Relaxed structures from a DFT study of Cu(P(CH3)3) adsorbed on Al-terminated θ-CuAl2(001)

They can include metastable forms and reference structures, such as a clean host or a free molecule. Learned potentials proposed many of the starting structures, and made any amorphous part.

A slab (Al64C3Cu25H9P), relaxed in rev-vdW-DF2 with the first 48 atoms held:
102
Lattice="12.0884 0 0 0 12.0884 0 0 0 25" pbc="T T F"
Al 3.979 0.957 6
Al 10.023 0.957 6
Al 0.957 2.065 6
Al 7.001 2.065 6
Al 5.088 3.979 6
Al 11.132 3.979 6
Al 2.065 5.088 6
Al 8.11 5.088 6
Al 3.979 7.001 6
Al 10.023 7.001 6
Al 0.957 8.11 6
Al 7.001 8.11 6
Al 5.088 10.023 6
Al 11.132 10.023 6
Al 2.065 11.132 6
Al 8.11 11.132 6
Cu 0 0 7.218
Cu 6.044 0 7.218
Cu 3.022 3.022 7.218
Cu 9.066 3.022 7.218
Cu 0 6.044 7.218
Cu 6.044 6.044 7.218
Cu 3.022 9.066 7.218
Cu 9.066 9.066 7.218
Al 2.065 0.957 8.435
Al 8.11 0.957 8.435
Al 5.088 2.065 8.435
Al 11.132 2.065 8.435
Al 0.957 3.979 8.435
Al 7.001 3.979 8.435
Al 3.979 5.088 8.435
Al 10.023 5.088 8.435
Al 2.065 7.001 8.435
Al 8.11 7.001 8.435
Al 5.088 8.11 8.435
Al 11.132 8.11 8.435
Al 0.957 10.023 8.435
Al 7.001 10.023 8.435
Al 3.979 11.132 8.435
Al 10.023 11.132 8.435
Cu 0 0 9.653
Cu 6.044 0 9.653
Cu 3.022 3.022 9.653
Cu 9.066 3.022 9.653
Cu 0 6.044 9.653
Cu 6.044 6.044 9.653
Cu 3.022 9.066 9.653
Cu 9.066 9.066 9.653
Al 3.961 0.955 10.82
Al 10 0.956 10.818
Al 0.957 2.087 10.818
Al 6.987 2.075 10.817
Al 5.091 3.964 10.826
Al 11.134 3.962 10.821
Al 2.076 5.103 10.816
Al 8.124 5.091 10.825
Al 3.965 6.997 10.826
Al 10.013 6.987 10.819
Al 0.956 8.128 10.821
Al 6.998 8.123 10.825
Al 5.103 10.013 10.818
Al 11.133 10.001 10.817
Al 2.086 11.132 10.818
Al 8.126 11.133 10.822
Cu -0.001 12.087 12.007
Cu 3.007 3.023 12.134
Cu 9.068 3.006 12.135
Cu 0 6.045 12.11
Cu 6.044 6.043 12.132
Cu 3.026 9.082 12.134
Cu 9.084 9.065 12.135
Cu 6.042 12.087 12.11
Al 8.133 0.902 13.094
Al 5.083 2.065 13.129
Al 6.948 3.917 13.094
Al 0.904 3.955 13.093
Al 3.916 5.144 13.093
Al 10.023 5.083 13.13
Al 8.17 6.946 13.095
Al 2.064 7.009 13.131
Al 11.197 8.145 13.088
Al 5.145 8.17 13.094
Al 7.008 10.023 13.132
Al 3.944 11.194 13.088
Al 2.058 0.975 13.219
Al 11.127 2.068 13.207
Al 0.981 10.029 13.221
Al 10.019 11.123 13.21
Cu 12.083 12.086 14.344
P 12.015 12.048 16.528
H 9.839 0.955 16.913
H 0.121 9.666 16.94
H 10.509 10.187 16.909
H 11.136 2.171 16.99
H 2.271 11.693 17.039
H 1.85 1.332 17.074
C 10.853 1.153 17.291
C 11.514 10.45 17.27
C 1.513 0.328 17.369
H 10.86 1.075 18.389
H 11.509 10.504 18.369
H 1.406 0.281 18.464

A slab (Al64C3Cu25H9P), relaxed in rev-vdW-DF2 with the first 48 atoms held:
102
Lattice="12.0884 0 0 0 12.0884 0 0 0 25" pbc="T T F"
Al 3.979 0.957 6
Al 10.023 0.957 6
Al 0.957 2.065 6
Al 7.001 2.065 6
Al 5.088 3.979 6
Al 11.132 3.979 6
Al 2.065 5.088 6
Al 8.11 5.088 6
Al 3.979 7.001 6
Al 10.023 7.001 6
Al 0.957 8.11 6
Al 7.001 8.11 6
Al 5.088 10.023 6
Al 11.132 10.023 6
Al 2.065 11.132 6
Al 8.11 11.132 6
Cu 0 0 7.218
Cu 6.044 0 7.218
Cu 3.022 3.022 7.218
Cu 9.066 3.022 7.218
Cu 0 6.044 7.218
Cu 6.044 6.044 7.218
Cu 3.022 9.066 7.218
Cu 9.066 9.066 7.218
Al 2.065 0.957 8.435
Al 8.11 0.957 8.435
Al 5.088 2.065 8.435
Al 11.132 2.065 8.435
Al 0.957 3.979 8.435
Al 7.001 3.979 8.435
Al 3.979 5.088 8.435
Al 10.023 5.088 8.435
Al 2.065 7.001 8.435
Al 8.11 7.001 8.435
Al 5.088 8.11 8.435
Al 11.132 8.11 8.435
Al 0.957 10.023 8.435
Al 7.001 10.023 8.435
Al 3.979 11.132 8.435
Al 10.023 11.132 8.435
Cu 0 0 9.653
Cu 6.044 0 9.653
Cu 3.022 3.022 9.653
Cu 9.066 3.022 9.653
Cu 0 6.044 9.653
Cu 6.044 6.044 9.653
Cu 3.022 9.066 9.653
Cu 9.066 9.066 9.653
Al 3.956 0.954 10.816
Al 10.006 0.953 10.821
Al 0.941 2.075 10.819
Al 7 2.089 10.817
Al 5.088 3.963 10.821
Al 11.135 3.965 10.825
Al 2.079 5.09 10.825
Al 8.119 5.102 10.817
Al 3.968 6.986 10.818
Al 10.008 6.997 10.826
Al 0.953 8.124 10.826
Al 6.999 8.129 10.82
Al 5.087 10.004 10.819
Al 11.146 10.013 10.816
Al 2.084 11.131 10.82
Al 8.13 11.13 10.82
Cu 6.043 0.003 12.007
Cu 0.003 0 12.109
Cu 3.017 3.005 12.134
Cu 9.049 3.02 12.135
Cu 6.042 6.049 12.109
Cu 12.086 6.046 12.132
Cu 3.038 9.063 12.135
Cu 9.063 9.081 12.136
Al 2.106 0.886 13.084
Al 11.126 2.065 13.13
Al 0.9 3.92 13.095
Al 6.947 3.96 13.094
Al 3.981 5.078 13.133
Al 9.962 5.138 13.096
Al 2.127 6.941 13.093
Al 8.11 7.003 13.128
Al 5.153 8.149 13.085
Al 11.186 8.174 13.094
Al 0.965 10.024 13.131
Al 10.005 11.179 13.096
Al 8.119 0.955 13.2
Al 5.078 2.076 13.199
Al 7.021 10.039 13.232
Al 3.993 11.103 13.228
Cu 6.045 0.021 14.345
P 6.017 0.244 16.519
H 6.614 2.586 16.71
H 3.917 1.418 16.826
H 8.04 1.534 16.876
H 3.712 11.75 17.005
C 6.987 1.657 17.167
H 6.088 10.012 17.217
H 7.715 10.73 17.167
C 4.362 0.51 17.259
C 6.673 10.908 17.467
H 6.911 1.726 18.263
H 4.425 0.616 18.352
H 6.626 11.091 18.551

A slab (Al64C3Cu25H9P), relaxed in rev-vdW-DF2 with the first 48 atoms held:
102
Lattice="12.0884 0 0 0 12.0884 0 0 0 25" pbc="T T F"
Al 3.979 0.957 6
Al 10.023 0.957 6
Al 0.957 2.065 6
Al 7.001 2.065 6
Al 5.088 3.979 6
Al 11.132 3.979 6
Al 2.065 5.088 6
Al 8.11 5.088 6
Al 3.979 7.001 6
Al 10.023 7.001 6
Al 0.957 8.11 6
Al 7.001 8.11 6
Al 5.088 10.023 6
Al 11.132 10.023 6
Al 2.065 11.132 6
Al 8.11 11.132 6
Cu 0 0 7.218
Cu 6.044 0 7.218
Cu 3.022 3.022 7.218
Cu 9.066 3.022 7.218
Cu 0 6.044 7.218
Cu 6.044 6.044 7.218
Cu 3.022 9.066 7.218
Cu 9.066 9.066 7.218
Al 2.065 0.957 8.435
Al 8.11 0.957 8.435
Al 5.088 2.065 8.435
Al 11.132 2.065 8.435
Al 0.957 3.979 8.435
Al 7.001 3.979 8.435
Al 3.979 5.088 8.435
Al 10.023 5.088 8.435
Al 2.065 7.001 8.435
Al 8.11 7.001 8.435
Al 5.088 8.11 8.435
Al 11.132 8.11 8.435
Al 0.957 10.023 8.435
Al 7.001 10.023 8.435
Al 3.979 11.132 8.435
Al 10.023 11.132 8.435
Cu 0 0 9.653
Cu 6.044 0 9.653
Cu 3.022 3.022 9.653
Cu 9.066 3.022 9.653
Cu 0 6.044 9.653
Cu 6.044 6.044 9.653
Cu 3.022 9.066 9.653
Cu 9.066 9.066 9.653
Al 0.975 2.082 10.733
Al 11.148 3.997 10.732
Al 3.964 0.937 10.811
Al 7.022 2.062 10.801
Al 5.122 3.949 10.788
Al 8.121 5.08 10.824
Al 3.946 6.968 10.8
Al 10.004 6.986 10.811
Al 0.926 8.145 10.788
Al 6.976 8.114 10.814
Al 5.092 9.998 10.814
Al 11.129 10.045 10.8
Al 2.058 11.143 10.824
Al 8.136 11.158 10.792
Al 10.023 0.957 10.937
Al 2.046 5.068 10.853
Cu 3.051 3.02 12.126
Cu 6.033 6.028 12.115
Cu 12.086 6.074 12.125
Cu 9.029 9.025 12.097
Cu 3.006 9.055 12.115
Cu 6.003 12.052 12.097
Cu 12.052 0.1 12.209
Cu 9.165 2.986 12.208
Al 11.748 2.684 12.992
Al 2.178 0.875 13.062
Al 5.144 2.081 13.097
Al 7.013 3.947 13.119
Al 4.02 5.105 13.101
Al 9.941 5.2 13.061
Al 2.082 7.043 13.101
Al 8.056 7 13.148
Al 5.112 8.134 13.099
Al 11.148 8.167 13.097
Al 0.925 10.036 13.12
Al 6.97 9.992 13.112
Al 3.978 11.078 13.148
Al 7.923 0.922 13.155
Al 9.989 10.945 13.155
Al 1.447 4.47 13.55
Cu 10.192 1.125 13.825
P 10.528 1.48 16
H 0.825 1.897 16.142
H 10.805 3.886 16.128
H 0.45 0.17 16.369
H 9.102 3.413 16.351
C 0.136 1.191 16.63
C 10.138 3.16 16.617
H 8.447 0.574 16.862
H 9.743 11.443 16.871
C 9.511 0.408 17.087
H 0.186 1.325 17.721
H 10.265 3.225 17.709
H 9.7 0.616 18.151

A slab (Al64C3Cu25H9P), relaxed in rev-vdW-DF2 with the first 48 atoms held:
102
Lattice="12.0884 0 0 0 12.0884 0 0 0 25" pbc="T T F"
Al 3.979 0.957 6
Al 10.023 0.957 6
Al 0.957 2.065 6
Al 7.001 2.065 6
Al 5.088 3.979 6
Al 11.132 3.979 6
Al 2.065 5.088 6
Al 8.11 5.088 6
Al 3.979 7.001 6
Al 10.023 7.001 6
Al 0.957 8.11 6
Al 7.001 8.11 6
Al 5.088 10.023 6
Al 11.132 10.023 6
Al 2.065 11.132 6
Al 8.11 11.132 6
Cu 0 0 7.218
Cu 6.044 0 7.218
Cu 3.022 3.022 7.218
Cu 9.066 3.022 7.218
Cu 0 6.044 7.218
Cu 6.044 6.044 7.218
Cu 3.022 9.066 7.218
Cu 9.066 9.066 7.218
Al 2.065 0.957 8.435
Al 8.11 0.957 8.435
Al 5.088 2.065 8.435
Al 11.132 2.065 8.435
Al 0.957 3.979 8.435
Al 7.001 3.979 8.435
Al 3.979 5.088 8.435
Al 10.023 5.088 8.435
Al 2.065 7.001 8.435
Al 8.11 7.001 8.435
Al 5.088 8.11 8.435
Al 11.132 8.11 8.435
Al 0.957 10.023 8.435
Al 7.001 10.023 8.435
Al 3.979 11.132 8.435
Al 10.023 11.132 8.435
Cu 0 0 9.653
Cu 6.044 0 9.653
Cu 3.022 3.022 9.653
Cu 9.066 3.022 9.653
Cu 0 6.044 9.653
Cu 6.044 6.044 9.653
Cu 3.022 9.066 9.653
Cu 9.066 9.066 9.653
Al 3.959 0.958 10.819
Al 10.006 0.957 10.821
Al 0.942 2.076 10.817
Al 7 2.086 10.817
Al 5.088 3.96 10.82
Al 11.135 3.965 10.825
Al 2.08 5.091 10.826
Al 8.12 5.103 10.819
Al 3.969 6.986 10.816
Al 10.009 6.998 10.825
Al 0.953 8.124 10.825
Al 6.999 8.125 10.822
Al 5.087 10 10.818
Al 11.146 10.013 10.818
Al 2.083 11.134 10.821
Al 8.133 11.134 10.816
Cu 6.047 -0.001 12.007
Cu 0.001 0.001 12.109
Cu 3.021 3.008 12.135
Cu 9.05 3.026 12.134
Cu 0.002 6.044 12.132
Cu 6.046 6.04 12.109
Cu 3.037 9.069 12.135
Cu 9.067 9.084 12.135
Al 2.094 0.902 13.091
Al 11.122 2.063 13.133
Al 0.899 3.916 13.093
Al 6.932 3.938 13.085
Al 3.979 5.083 13.129
Al 9.963 5.146 13.095
Al 2.127 6.949 13.095
Al 8.108 7.008 13.132
Al 5.135 8.125 13.098
Al 11.184 8.169 13.096
Al 0.959 10.022 13.128
Al 9.992 11.195 13.089
Al 8.107 0.978 13.218
Al 5.061 2.051 13.231
Al 7 10.011 13.196
Al 3.98 11.123 13.211
Cu 6.053 12.078 14.344
P 6.163 11.979 16.524
H 7.658 10.095 16.824
H 8.545 11.636 16.82
H 7.052 2.089 17.031
H 4.741 10.065 16.953
H 5.277 2.065 17.133
H 3.833 11.591 17.076
C 7.643 11.131 17.191
C 4.779 11.095 17.336
C 6.189 1.508 17.386
H 7.643 11.132 18.292
H 4.9 11.078 18.43
H 6.254 1.379 18.477

A slab (Al64C3Cu25H9P), relaxed in rev-vdW-DF2 with the first 48 atoms held:
102
Lattice="12.0884 0 0 0 12.0884 0 0 0 25" pbc="T T F"
Al 3.979 0.957 6
Al 10.023 0.957 6
Al 0.957 2.065 6
Al 7.001 2.065 6
Al 5.088 3.979 6
Al 11.132 3.979 6
Al 2.065 5.088 6
Al 8.11 5.088 6
Al 3.979 7.001 6
Al 10.023 7.001 6
Al 0.957 8.11 6
Al 7.001 8.11 6
Al 5.088 10.023 6
Al 11.132 10.023 6
Al 2.065 11.132 6
Al 8.11 11.132 6
Cu 0 0 7.218
Cu 6.044 0 7.218
Cu 3.022 3.022 7.218
Cu 9.066 3.022 7.218
Cu 0 6.044 7.218
Cu 6.044 6.044 7.218
Cu 3.022 9.066 7.218
Cu 9.066 9.066 7.218
Al 2.065 0.957 8.435
Al 8.11 0.957 8.435
Al 5.088 2.065 8.435
Al 11.132 2.065 8.435
Al 0.957 3.979 8.435
Al 7.001 3.979 8.435
Al 3.979 5.088 8.435
Al 10.023 5.088 8.435
Al 2.065 7.001 8.435
Al 8.11 7.001 8.435
Al 5.088 8.11 8.435
Al 11.132 8.11 8.435
Al 0.957 10.023 8.435
Al 7.001 10.023 8.435
Al 3.979 11.132 8.435
Al 10.023 11.132 8.435
Cu 0 0 9.653
Cu 6.044 0 9.653
Cu 3.022 3.022 9.653
Cu 9.066 3.022 9.653
Cu 0 6.044 9.653
Cu 6.044 6.044 9.653
Cu 3.022 9.066 9.653
Cu 9.066 9.066 9.653
Al 3.979 0.939 10.821
Al 10.02 0.943 10.825
Al 0.947 2.08 10.819
Al 6.987 2.069 10.825
Al 5.098 3.964 10.816
Al 11.146 3.975 10.825
Al 2.068 5.104 10.821
Al 8.113 5.102 10.826
Al 3.98 6.98 10.819
Al 10.008 6.991 10.817
Al 0.933 8.11 10.818
Al 6.982 8.111 10.82
Al 5.108 10.023 10.818
Al 11.147 10.022 10.822
Al 8.125 11.142 10.818
Al 2.067 11.154 10.817
Cu 3.02 9.068 12.007
Cu 0.018 0.002 12.135
Cu 3.023 3.022 12.109
Cu 9.066 3.024 12.132
Cu 6.029 6.045 12.135
Cu 0.002 6.06 12.135
Cu 9.062 9.068 12.109
Cu 6.048 12.072 12.134
Al 2.132 0.922 13.088
Al 8.168 0.896 13.094
Al 5.087 2.058 13.132
Al 11.191 2.12 13.096
Al 6.938 3.923 13.093
Al 0.957 3.983 13.129
Al 3.926 5.112 13.093
Al 9.971 5.149 13.095
Al 8.106 7.001 13.13
Al 11.149 8.16 13.096
Al 6.962 9.957 13.086
Al 10.031 11.13 13.132
Al 2.061 6.998 13.208
Al 5.074 8.088 13.227
Al 0.946 10.027 13.201
Al 4.003 11.125 13.22
Cu 3.009 9.072 14.345
P 2.885 9.151 16.525
H 1.347 11.001 16.83
H 0.709 8.141 16.868
H 3.039 11.545 16.888
H 2.014 6.94 17.011
H 4.812 7.816 17.147
H 5.207 9.548 17.098
C 2.346 10.758 17.22
C 1.712 7.962 17.28
C 4.45 8.818 17.417
H 2.316 10.729 18.32
H 1.686 8.064 18.376
H 4.311 8.88 18.507
